Relaxed structures from a DFT study of an adatom of Pt on free-standing monolayer 1T-HfS2

They can include metastable forms and reference structures, such as a clean host or a free molecule. Learned potentials proposed many of the starting structures, and made any amorphous part.

A slab (Hf36PtS72, charge +1, net moment 1 μB), relaxed in HSE06:
109
Lattice="21.8967 0 0 -10.9484 18.9631 0 0 0 19" pbc="T T F"
S 18.249 4.206 7.746
S 1.83 1.027 7.846
S 5.438 1.027 7.845
S 9.103 1.041 7.804
S 12.768 1.042 7.773
S 16.439 1.042 7.779
S 20.115 1.028 7.821
S 0.029 4.193 7.779
S 3.629 4.191 7.789
S 7.298 4.202 7.768
S 10.937 4.199 7.772
S 14.602 4.201 7.762
S -1.823 7.372 7.75
S 1.828 7.368 7.755
S 5.476 7.367 7.758
S 9.124 7.363 7.762
S 12.771 7.365 7.765
S 16.421 7.368 7.754
S -3.653 10.541 7.765
S 0.001 10.54 7.756
S 3.649 10.537 7.752
S 7.303 10.534 7.758
S 10.952 10.528 7.77
S 14.596 10.531 7.773
S -5.479 13.704 7.804
S -1.831 13.703 7.785
S 1.822 13.698 7.768
S 5.478 13.699 7.767
S 9.133 13.7 7.786
S 12.777 13.672 7.784
S 3.653 16.849 7.773
S -3.667 16.857 7.825
S -0.011 16.851 7.787
S 7.318 16.855 7.797
S 10.967 16.873 7.838
S -7.308 16.874 7.852
Hf 20.03 3.195 9.148
Hf 1.825 3.176 9.247
Hf 5.518 3.195 9.171
Hf 9.143 3.152 9.234
Hf 12.774 3.157 9.196
Hf 16.405 3.152 9.21
Hf -3.653 6.341 9.192
Hf -0.001 6.334 9.187
Hf 3.651 6.334 9.195
Hf 7.303 6.341 9.207
Hf 10.951 6.316 9.202
Hf 14.596 6.316 9.195
Hf -1.82 9.484 9.182
Hf 1.825 9.485 9.183
Hf 5.47 9.484 9.18
Hf 9.124 9.473 9.191
Hf 12.774 9.465 9.207
Hf 16.423 9.473 9.192
Hf -3.641 12.631 9.213
Hf 0.003 12.64 9.203
Hf 3.648 12.64 9.194
Hf 7.291 12.631 9.196
Hf 10.934 12.608 9.226
Hf 14.613 12.608 9.235
Hf 12.774 15.712 9.203
Hf -1.821 15.794 9.232
Hf 1.825 15.794 9.208
Hf 5.472 15.794 9.208
Hf 9.112 15.777 9.242
Hf 0.005 18.952 9.214
Hf 3.646 18.952 9.199
Hf 7.284 18.955 9.234
Hf -5.461 15.777 9.267
Hf -7.279 18.938 9.283
Hf 10.928 18.938 9.268
Hf -3.635 18.954 9.265
S 10.957 2.102 10.648
S 14.599 2.101 10.634
S 18.261 2.123 10.63
S -1.832 5.272 10.61
S 1.822 5.285 10.645
S 5.479 5.276 10.626
S 9.122 5.27 10.637
S 12.776 5.259 10.628
S 16.428 5.265 10.621
S -3.643 8.424 10.623
S 0.001 8.427 10.619
S 3.649 8.431 10.621
S 7.294 8.431 10.628
S 10.944 8.418 10.632
S 14.603 8.414 10.63
S -5.464 11.564 10.65
S -1.818 11.575 10.635
S 1.828 11.581 10.627
S 5.472 11.58 10.625
S 9.111 11.569 10.64
S 12.771 11.565 10.648
S 0.008 14.739 10.649
S 3.651 14.741 10.637
S 1.831 17.905 10.642
S 5.47 17.904 10.648
S 7.286 2.126 10.657
S -7.301 14.709 10.67
S -3.64 14.73 10.675
S 7.291 14.733 10.652
S 10.943 14.711 10.658
S -5.475 17.901 10.711
S -1.814 17.904 10.673
S 9.12 17.901 10.687
S -0.075 2.212 10.756
S 3.715 2.212 10.769
S -9.128 17.666 10.872
Pt 1.817 0.934 11.254

A slab (Hf36PtS72), relaxed in HSE06:
109
Lattice="21.8967 0 0 -10.9484 18.9631 0 0 0 19" pbc="T T F"
S 12.773 1.038 7.742
S 10.941 4.203 7.726
S 14.606 4.203 7.729
S 9.113 7.37 7.725
S 12.774 7.372 7.713
S 16.435 7.37 7.73
S -3.638 10.54 7.746
S 7.287 10.54 7.74
S 10.946 10.544 7.727
S 14.603 10.544 7.729
S 9.104 1.037 7.768
S 16.443 1.038 7.77
S 7.28 4.2 7.762
S 18.266 4.201 7.767
S -1.803 7.362 7.772
S 1.824 7.355 7.801
S 5.452 7.362 7.766
S 0.007 10.53 7.763
S 3.641 10.53 7.76
S -5.472 13.717 7.771
S -1.824 13.701 7.764
S 1.824 13.693 7.758
S 5.472 13.702 7.761
S 9.122 13.718 7.768
S 12.774 13.715 7.765
S -0.006 16.848 7.762
S 3.655 16.849 7.762
S -3.664 16.862 7.802
S 7.314 16.863 7.802
S 5.43 1.028 7.852
S 20.116 1.029 7.854
S 1.825 1.051 7.892
S 0.041 4.185 7.854
S 3.607 4.185 7.852
S -7.301 16.903 7.853
S 10.951 16.904 7.853
Hf 10.949 6.319 9.147
Hf 14.598 6.319 9.15
Hf 12.773 9.479 9.148
Hf 7.301 0.002 9.242
Hf 18.246 0.002 9.244
Hf 5.486 3.165 9.21
Hf 9.129 3.155 9.185
Hf 12.773 3.159 9.155
Hf 16.417 3.155 9.188
Hf 20.061 3.165 9.213
Hf -3.649 6.325 9.189
Hf -0.004 6.317 9.244
Hf 3.654 6.317 9.241
Hf 7.299 6.325 9.183
Hf -5.475 9.479 9.159
Hf -1.823 9.481 9.189
Hf 1.825 9.477 9.207
Hf 5.473 9.481 9.183
Hf 9.124 9.479 9.153
Hf -7.294 12.637 9.188
Hf -3.647 12.64 9.189
Hf 0.001 12.64 9.193
Hf 3.649 12.64 9.191
Hf 7.297 12.639 9.184
Hf 10.944 12.637 9.186
Hf -5.477 15.796 9.244
Hf -1.827 15.801 9.209
Hf 1.825 15.799 9.192
Hf 5.476 15.801 9.207
Hf 9.127 15.796 9.243
Hf 12.773 15.789 9.213
Hf 0.001 18.959 9.186
Hf 3.649 18.959 9.187
Hf 0.005 0.001 9.371
Hf 3.645 0.001 9.37
Hf 1.825 3.151 9.37
S 7.337 2.121 10.648
S 10.961 2.111 10.607
S 14.584 2.111 10.608
S 5.507 5.291 10.647
S 9.138 5.274 10.599
S 12.772 5.27 10.583
S 16.407 5.274 10.604
S -3.661 8.435 10.611
S -0.007 8.444 10.647
S 3.659 8.444 10.644
S 7.311 8.434 10.605
S 10.951 8.424 10.582
S 14.593 8.424 10.584
S -5.473 11.572 10.611
S -1.826 11.586 10.624
S 1.826 11.592 10.63
S 5.476 11.585 10.619
S 9.122 11.571 10.606
S 12.772 11.569 10.602
S -3.637 14.731 10.648
S 0.006 14.744 10.631
S 3.644 14.743 10.629
S 7.287 14.73 10.645
S 10.942 14.706 10.649
S -1.805 17.906 10.646
S 1.825 17.909 10.621
S 5.454 17.905 10.646
S 18.209 2.12 10.651
S -1.856 5.291 10.651
S 1.826 5.303 10.717
S -7.293 14.706 10.651
S -5.442 17.89 10.718
S 9.092 17.889 10.718
S -0.156 2.195 10.811
S 3.807 2.195 10.809
S -9.123 17.727 10.81
Pt 1.826 1.052 11.286

A slab (Hf36PtS72, charge +2), relaxed in rev-vdW-DF2:
109
Lattice="21.7761 0 0 -10.888 18.8586 0 0 0 19" pbc="T T F"
S 1.816 1.04 7.609
S 5.516 1.104 7.689
S 19.891 1.103 7.686
S -0.045 4.218 7.7
S 3.676 4.218 7.702
S 1.815 7.35 7.74
S 9.091 1.086 7.817
S 12.702 1.085 7.829
S 16.314 1.086 7.814
S 7.304 4.223 7.812
S 18.101 4.224 7.809
S -1.856 7.342 7.801
S 5.486 7.342 7.803
S -3.663 10.469 7.83
S -0.013 10.48 7.771
S 3.643 10.479 7.771
S 7.293 10.468 7.83
S -5.477 13.609 7.833
S -1.832 13.617 7.778
S 1.815 13.625 7.766
S 5.462 13.617 7.777
S 9.107 13.608 7.832
S -7.34 16.736 7.844
S 10.971 16.736 7.843
S -3.64 16.768 7.779
S -0.001 16.785 7.78
S 3.63 16.784 7.778
S 7.27 16.767 7.776
S 10.891 4.211 7.887
S 14.513 4.211 7.886
S 9.093 7.327 7.886
S 12.702 7.329 7.923
S 16.312 7.328 7.885
S 10.898 10.448 7.897
S 14.507 10.449 7.897
S 12.703 13.551 7.883
Hf 3.757 0.058 8.99
Hf 21.65 0.059 8.989
Hf 1.815 3.161 9.007
Hf 5.515 3.215 9.157
Hf 19.89 3.216 9.152
Hf 0.012 6.315 9.193
Hf 3.618 6.315 9.194
Hf -1.804 9.44 9.239
Hf 1.815 9.448 9.207
Hf 5.434 9.44 9.24
Hf 0.004 12.576 9.217
Hf 3.626 12.576 9.217
Hf -1.8 15.706 9.209
Hf 1.815 15.71 9.215
Hf 5.429 15.706 9.207
Hf 9.036 15.702 9.249
Hf -3.569 18.855 9.236
Hf 3.612 18.856 9.249
Hf 7.199 18.855 9.233
Hf 9.106 3.148 9.334
Hf 16.299 3.148 9.33
Hf 12.703 3.153 9.329
Hf -3.636 6.33 9.315
Hf 7.266 6.33 9.318
Hf -5.441 9.429 9.331
Hf 9.07 9.429 9.332
Hf 10.87 12.526 9.34
Hf 14.536 12.527 9.34
Hf -3.617 12.565 9.252
Hf 7.247 12.565 9.251
Hf 12.703 15.589 9.296
Hf -5.406 15.701 9.251
Hf 0.017 18.856 9.251
Hf 10.891 6.29 9.375
Hf 14.515 6.29 9.374
Hf 12.703 9.408 9.385
S 0.088 2.109 10.635
S 3.541 2.109 10.636
S 1.814 5.195 10.581
S -5.496 17.878 10.606
S 9.125 17.879 10.603
S 7.195 2.097 10.678
S 18.211 2.098 10.675
S -1.768 5.205 10.671
S 5.397 5.206 10.673
S 0.017 8.374 10.665
S 3.612 8.374 10.666
S -1.799 11.536 10.688
S 1.815 11.527 10.664
S 5.429 11.537 10.688
S -7.201 14.661 10.75
S -3.619 14.689 10.692
S -0.001 14.673 10.666
S 3.631 14.673 10.665
S 7.249 14.689 10.691
S 10.83 14.662 10.749
S -1.825 17.804 10.687
S 1.816 17.797 10.693
S 5.455 17.805 10.684
S 10.882 2.068 10.755
S 14.525 2.068 10.753
S 9.043 5.23 10.78
S 12.703 5.219 10.807
S 16.363 5.229 10.777
S -3.589 8.39 10.752
S 7.218 8.391 10.754
S 10.868 8.383 10.813
S 14.538 8.382 10.812
S -5.405 11.532 10.764
S 9.035 11.533 10.764
S 12.703 11.528 10.797
Pt 1.815 0.418 10.968
S -9.073 17.165 11.391

A slab (Hf36PtS72, charge +1, net moment 1 μB), relaxed in rev-vdW-DF2:
109
Lattice="21.7761 0 0 -10.888 18.8586 0 0 0 19" pbc="T T F"
S 12.702 1.04 7.749
S 10.88 4.179 7.74
S 14.525 4.179 7.74
S 9.066 7.326 7.733
S 12.703 7.325 7.724
S 16.339 7.326 7.733
S -3.622 10.479 7.735
S 7.251 10.479 7.735
S 10.886 10.48 7.726
S 14.519 10.481 7.726
S 1.814 13.623 7.748
S 12.702 13.625 7.748
S 5.406 1.028 7.829
S 9.054 1.04 7.772
S 16.351 1.04 7.772
S 19.999 1.028 7.829
S 0.041 4.17 7.826
S 3.587 4.17 7.826
S 7.249 4.185 7.756
S 18.156 4.185 7.756
S -1.798 7.322 7.762
S 1.814 7.319 7.787
S 5.427 7.322 7.762
S 0.006 10.475 7.75
S 3.623 10.475 7.75
S -5.446 13.639 7.757
S -1.814 13.629 7.751
S 5.443 13.629 7.75
S 9.075 13.639 7.757
S -7.265 16.806 7.828
S -3.645 16.773 7.789
S -0.006 16.762 7.757
S 3.635 16.762 7.756
S 7.273 16.773 7.788
S 10.894 16.806 7.828
S 1.814 1.047 7.862
Hf 9.087 3.14 9.215
Hf 12.703 3.144 9.187
Hf 16.319 3.14 9.215
Hf 5.472 3.162 9.194
Hf 19.934 3.162 9.194
Hf -3.631 6.301 9.208
Hf -0.006 6.296 9.245
Hf 3.635 6.296 9.245
Hf 7.26 6.301 9.208
Hf 10.89 6.289 9.181
Hf 14.515 6.289 9.181
Hf -1.812 9.435 9.192
Hf 1.814 9.431 9.21
Hf 5.441 9.435 9.191
Hf 9.074 9.426 9.171
Hf 12.703 9.425 9.169
Hf 16.331 9.426 9.171
Hf -7.249 12.557 9.199
Hf -3.624 12.568 9.188
Hf 0.002 12.573 9.197
Hf 3.627 12.572 9.197
Hf 7.253 12.568 9.188
Hf 10.878 12.557 9.199
Hf -5.437 15.701 9.243
Hf -1.814 15.712 9.213
Hf 1.814 15.712 9.202
Hf 5.442 15.712 9.213
Hf 9.066 15.701 9.243
Hf 12.702 15.67 9.197
Hf 0.003 18.852 9.201
Hf 3.626 18.852 9.201
Hf 7.269 -0.001 9.251
Hf 18.136 -0.002 9.251
Hf 1.815 3.152 9.335
Hf -7.249 18.85 9.322
Hf 10.879 18.85 9.322
S 9.081 5.244 10.642
S 12.703 5.239 10.63
S 16.324 5.244 10.642
S -3.637 8.393 10.64
S 7.266 8.394 10.64
S 10.889 8.381 10.623
S 14.516 8.381 10.623
S -5.44 11.512 10.636
S -1.816 11.524 10.644
S 5.445 11.524 10.644
S 9.068 11.512 10.636
S 12.702 11.507 10.631
S 7.273 2.109 10.675
S 10.896 2.095 10.651
S 14.509 2.095 10.651
S 18.132 2.109 10.674
S -1.84 5.257 10.668
S 1.815 5.261 10.728
S 5.469 5.257 10.668
S -0.006 8.398 10.667
S 3.635 8.398 10.667
S 1.814 11.531 10.652
S -7.255 14.63 10.665
S 10.883 14.63 10.665
S -3.621 14.651 10.666
S 0.003 14.664 10.654
S 3.626 14.664 10.654
S 7.25 14.651 10.666
S -5.43 17.794 10.725
S -1.801 17.805 10.673
S 1.814 17.809 10.653
S 5.43 17.805 10.673
S 9.059 17.794 10.725
S -0.15 2.194 10.823
S 3.779 2.194 10.824
S -9.074 17.594 10.849
Pt 1.815 1.009 11.276

A slab (Hf36PtS72), relaxed in rev-vdW-DF2:
109
Lattice="21.7761 0 0 -10.888 18.8586 0 0 0 19" pbc="T T F"
S 9.074 1.03 7.732
S 7.25 4.179 7.711
S 10.898 4.179 7.711
S 5.43 7.332 7.711
S 9.074 7.334 7.692
S 12.718 7.332 7.712
S 3.615 10.486 7.732
S 7.254 10.491 7.711
S 10.894 10.491 7.711
S 14.533 10.486 7.733
S 5.422 1.031 7.763
S 12.726 1.031 7.763
S 3.608 4.179 7.756
S 14.538 4.18 7.755
S -1.814 7.317 7.801
S 1.789 7.324 7.762
S 16.359 7.324 7.763
S -3.62 10.476 7.759
S -0.008 10.476 7.758
S -5.44 13.629 7.759
S -1.814 13.62 7.756
S 1.812 13.629 7.758
S 5.441 13.648 7.762
S 9.074 13.644 7.754
S 12.707 13.648 7.763
S -7.272 16.772 7.802
S -3.635 16.756 7.759
S 0.006 16.757 7.759
S 3.644 16.772 7.801
S 1.77 1.022 7.854
S 16.378 1.022 7.851
S 19.963 1.047 7.899
S -0.043 4.165 7.852
S 18.193 4.164 7.852
S 7.259 16.815 7.85
S 10.889 16.816 7.853
Hf 7.26 6.287 9.143
Hf 10.888 6.287 9.143
Hf 9.074 9.429 9.143
Hf 7.261 0 9.196
Hf 10.887 0 9.196
Hf 1.824 3.149 9.226
Hf 5.449 3.141 9.192
Hf 9.074 3.145 9.156
Hf 12.7 3.142 9.191
Hf 16.325 3.147 9.224
Hf 3.63 6.291 9.192
Hf 14.518 6.29 9.192
Hf -5.444 9.431 9.197
Hf -1.815 9.428 9.22
Hf 1.816 9.432 9.196
Hf 5.446 9.428 9.155
Hf 12.702 9.428 9.156
Hf -7.256 12.572 9.197
Hf -3.628 12.573 9.207
Hf -0.001 12.573 9.206
Hf 3.628 12.572 9.195
Hf 7.254 12.57 9.191
Hf 10.893 12.569 9.192
Hf -5.445 15.717 9.221
Hf -1.814 15.715 9.207
Hf 1.816 15.717 9.22
Hf 9.073 15.703 9.222
Hf 3.636 0.005 9.26
Hf 14.513 0.005 9.259
Hf 0.008 6.29 9.258
Hf 18.141 6.288 9.259
Hf 5.445 15.71 9.259
Hf 12.702 15.708 9.258
Hf 0.003 -0.001 9.386
Hf 18.149 -0.001 9.38
Hf -1.813 3.145 9.382
S 7.275 2.105 10.629
S 10.873 2.105 10.628
S 5.463 5.25 10.62
S 9.074 5.245 10.596
S 12.685 5.249 10.62
S 3.646 8.392 10.628
S 7.265 8.379 10.596
S 10.883 8.379 10.596
S 14.502 8.391 10.629
S -5.446 11.523 10.65
S 1.818 11.523 10.649
S 5.444 11.507 10.628
S 9.074 11.503 10.619
S 12.703 11.507 10.629
S -1.814 17.815 10.65
S 3.676 2.112 10.678
S 14.474 2.113 10.676
S -1.814 5.277 10.75
S 1.852 5.271 10.677
S 16.296 5.269 10.676
S -3.638 8.403 10.675
S 0.01 8.403 10.675
S -1.814 11.531 10.66
S -7.245 14.649 10.676
S 3.616 14.649 10.675
S 7.251 14.621 10.675
S 10.896 14.621 10.676
S -3.623 14.665 10.661
S -0.005 14.665 10.661
S -5.42 17.809 10.676
S 1.792 17.809 10.675
S 5.412 17.792 10.749
S 17.973 2.195 10.847
S 9.07 17.608 10.848
S -9.039 17.791 10.751
S 0.177 2.2 10.851
Pt 19.965 1.046 11.308

A slab (Hf36PtS72, charge -1, net moment 1 μB), relaxed in rev-vdW-DF2:
109
Lattice="21.7761 0 0 -10.888 18.8586 0 0 0 19" pbc="T T F"
S 7.251 4.178 7.729
S 10.897 4.178 7.73
S 5.429 7.333 7.731
S 9.074 7.334 7.703
S 12.719 7.333 7.731
S 7.253 10.49 7.73
S 10.896 10.49 7.73
S 5.422 1.03 7.775
S 9.074 1.03 7.753
S 12.726 1.03 7.776
S 3.606 4.178 7.775
S 14.542 4.178 7.776
S -1.814 7.318 7.827
S 1.788 7.324 7.779
S 16.36 7.324 7.78
S -3.62 10.475 7.783
S -0.008 10.475 7.783
S 3.614 10.486 7.756
S 14.534 10.485 7.756
S -5.441 13.627 7.78
S -1.814 13.619 7.775
S 1.812 13.628 7.781
S 5.44 13.648 7.777
S 9.074 13.647 7.775
S 12.708 13.648 7.776
S -7.272 16.771 7.822
S -3.634 16.757 7.779
S 0.006 16.757 7.779
S 3.644 16.771 7.823
S 1.771 1.023 7.874
S 16.377 1.024 7.874
S 19.962 1.048 7.916
S -0.042 4.166 7.874
S 18.19 4.166 7.875
S 7.26 16.813 7.873
S 10.888 16.813 7.873
Hf 7.259 0.004 9.219
Hf 10.889 0.004 9.22
Hf 5.445 3.144 9.21
Hf 9.074 3.146 9.175
Hf 12.704 3.144 9.21
Hf 3.63 6.286 9.211
Hf 7.259 6.286 9.161
Hf 10.889 6.286 9.162
Hf 14.518 6.286 9.212
Hf -1.814 9.427 9.245
Hf 1.819 9.427 9.223
Hf 5.447 9.427 9.177
Hf 9.074 9.43 9.161
Hf 12.701 9.427 9.177
Hf 16.329 9.427 9.223
Hf -3.63 12.572 9.229
Hf 0.002 12.572 9.229
Hf 3.633 12.571 9.221
Hf 7.26 12.572 9.211
Hf 10.888 12.572 9.21
Hf 14.515 12.57 9.221
Hf -5.445 15.717 9.24
Hf -1.814 15.717 9.227
Hf 1.817 15.717 9.241
Hf 3.634 0.006 9.28
Hf 14.513 0.006 9.282
Hf 1.819 3.145 9.256
Hf 16.33 3.145 9.257
Hf 0.008 6.288 9.285
Hf 18.14 6.287 9.286
Hf 5.447 15.709 9.282
Hf 9.074 15.71 9.255
Hf 12.701 15.708 9.28
Hf -1.814 3.148 9.404
Hf -10.883 18.855 9.405
Hf 7.255 18.855 9.405
S 7.276 2.106 10.65
S 5.464 5.249 10.649
S 9.074 5.245 10.615
S 12.684 5.249 10.65
S 7.266 8.378 10.616
S 10.882 8.378 10.616
S 9.074 11.503 10.649
S 3.677 2.11 10.699
S 10.872 2.106 10.65
S 14.471 2.11 10.7
S 1.852 5.271 10.701
S 16.296 5.271 10.702
S -3.638 8.404 10.702
S 0.01 8.403 10.702
S 3.648 8.39 10.653
S 14.5 8.39 10.653
S -5.446 11.524 10.678
S -1.814 11.532 10.685
S 1.818 11.524 10.679
S 5.446 11.505 10.652
S 12.702 11.505 10.652
S -7.244 14.65 10.698
S 3.615 14.65 10.699
S 7.249 14.62 10.7
S 10.9 14.62 10.699
S -3.623 14.666 10.682
S -0.005 14.666 10.683
S -5.42 17.808 10.697
S -1.814 17.815 10.675
S 1.792 17.808 10.698
S -1.814 5.278 10.785
S -9.037 17.79 10.782
S 5.409 17.79 10.782
S 0.185 2.203 10.884
S 17.964 2.203 10.885
S 9.074 17.595 10.885
Pt 19.962 1.044 11.297

A slab (Hf36PtS72, charge -2), relaxed in rev-vdW-DF2:
109
Lattice="21.7761 0 0 -10.888 18.8586 0 0 0 19" pbc="T T F"
S 7.25 4.178 7.747
S 10.895 4.178 7.747
S 5.428 7.334 7.747
S 9.073 7.334 7.711
S 12.717 7.334 7.747
S 7.25 10.49 7.747
S 10.895 10.491 7.747
S 5.421 1.03 7.79
S 9.073 1.031 7.773
S 12.725 1.03 7.79
S 3.602 4.176 7.797
S 14.544 4.176 7.797
S -1.815 7.317 7.846
S 1.787 7.324 7.79
S 16.359 7.324 7.791
S -3.623 10.475 7.8
S -0.008 10.475 7.799
S 3.614 10.486 7.773
S 14.531 10.486 7.774
S -5.443 13.628 7.799
S -1.815 13.621 7.789
S 1.812 13.628 7.799
S 5.439 13.649 7.789
S 12.707 13.649 7.79
S 9.073 13.652 7.796
S -7.275 16.772 7.846
S -3.636 16.759 7.799
S 0.005 16.759 7.799
S 3.644 16.773 7.845
S 1.771 1.026 7.899
S 16.375 1.026 7.899
S 19.961 1.048 7.937
S -0.041 4.165 7.899
S 18.187 4.165 7.899
S 7.26 16.812 7.899
S 10.885 16.812 7.899
Hf 7.256 0.009 9.242
Hf 10.89 0.008 9.242
Hf 5.439 3.146 9.229
Hf 9.073 3.148 9.194
Hf 12.706 3.146 9.229
Hf 3.629 6.282 9.229
Hf 7.257 6.286 9.177
Hf 10.889 6.286 9.177
Hf 14.516 6.282 9.23
Hf 1.82 9.424 9.242
Hf 5.447 9.427 9.193
Hf 9.073 9.431 9.177
Hf 12.698 9.427 9.194
Hf 16.326 9.424 9.243
Hf -3.633 12.571 9.247
Hf 0.003 12.571 9.247
Hf 3.637 12.571 9.242
Hf 7.262 12.575 9.228
Hf 10.883 12.575 9.229
Hf 14.509 12.571 9.242
Hf -1.815 15.72 9.247
Hf 3.632 0.007 9.306
Hf 14.513 0.007 9.305
Hf 1.811 3.142 9.292
Hf 16.334 3.142 9.291
Hf 0.007 6.286 9.306
Hf 18.138 6.286 9.306
Hf -1.815 9.426 9.26
Hf -5.448 15.718 9.26
Hf 1.817 15.718 9.26
Hf 5.447 15.709 9.305
Hf 9.072 15.718 9.291
Hf 12.698 15.709 9.306
Hf -1.815 3.152 9.433
Hf -10.881 18.854 9.433
Hf 7.251 18.855 9.432
S 9.073 5.247 10.634
S 7.265 8.378 10.633
S 10.881 8.378 10.633
S 3.679 2.108 10.726
S 7.276 2.108 10.672
S 10.87 2.108 10.672
S 14.467 2.108 10.725
S 1.85 5.276 10.726
S 5.463 5.251 10.676
S 12.682 5.25 10.676
S 16.295 5.276 10.726
S -3.638 8.406 10.72
S 0.008 8.406 10.72
S 3.648 8.391 10.672
S 14.497 8.391 10.672
S -5.448 11.523 10.702
S -1.815 11.532 10.702
S 1.817 11.524 10.702
S 5.445 11.504 10.672
S 9.073 11.502 10.676
S 12.7 11.504 10.672
S -7.243 14.649 10.72
S 3.612 14.649 10.72
S 7.244 14.618 10.725
S 10.901 14.618 10.725
S -3.624 14.665 10.702
S -0.006 14.665 10.702
S -5.42 17.806 10.72
S -1.815 17.815 10.702
S 1.789 17.807 10.72
S -1.815 5.284 10.818
S -9.035 17.789 10.817
S 5.404 17.789 10.816
S 0.195 2.21 10.928
S 17.95 2.209 10.927
S 9.072 17.584 10.927
Pt 19.962 1.047 11.289
